Tetragonal LaCuGa2Al4 from first principles

This crystal was modelled from LaAuGa2Al4 (P4/mmm; itself a constructed crystal) by replacing Au by Cu.

r2SCAN: meta-GGA DFT, gave the structure
HSE06: hybrid DFT, relaxed for itself
PBEsol: plane-wave DFT, relaxed for itself

Computing times, on virtual CPUs of a shared AMD EPYC server
Method | k-points | One run
r2SCAN | 8×8×5 | 47 s on 1 CPU
PBEsol | 8×8×5 | 27 s on 1 CPU
r2SCAN+SOC | 8×8×5 | 80 s on 1 CPU
HSE06 | 7×7×4 | 40 s on 4 CPUs
One run is the wall time to compute the 8-atom cell from scratch, at fixed geometry with those k-points, plus any analysis of its bands, orbitals and charges, which differs between methods.

The resistivity is only the part that phonons cause in a perfect, ordered crystal, by the Boltzmann equation with harmonic phonons and no thermal expansion. In tests, half of 74 compounds measured 1.1 to 2 times r2SCAN's value, or 1.2 to 2.1 times PBEsol's, in part from their defects. A quarter measured more, carbides often several times as much, and a few about a third less than was computed. The mean over directions is the inverse of the mean conductivity, and is near a polycrystal's value. HSE06 tends to make a metal's bands too wide and its moments too large, so a GGA is often nearer to measurement.

The crystal is tetragonal (P4/mmm). Its primitive cell in POSCAR format:
LaCuGa2Al4
1.0
4.294 0 0
0 4.294 0
0 0 8.0261
Al Ga La Cu
4 2 1 1
Direct
0 0.5 0.3334
0 0.5 0.6666
0.5 0 0.3334
0.5 0 0.6666
0.5 0.5 0.1523
0.5 0.5 0.8477
0 0 0
0 0 0.5

At 0 K, r2SCAN finds no imaginary vibration in a supercell of 144 atoms.

Property | Method and value
Formation energy (eV/atom) | r2SCAN gives −0.452, HSE06 gives −0.443, PBEsol gives −0.411
Volume per atom (Å³) | r2SCAN gives 18.50, HSE06 gives 18.70, PBEsol gives 18.21
Resistivity from phonons at 300 K (mean over directions), in μΩ cm | r2SCAN gives 21.7, PBEsol gives 20.9
Bulk modulus (GPa) | HSE06 gives 84, PBEsol gives 88

It has no band gap in r2SCAN. It has none in HSE06 either.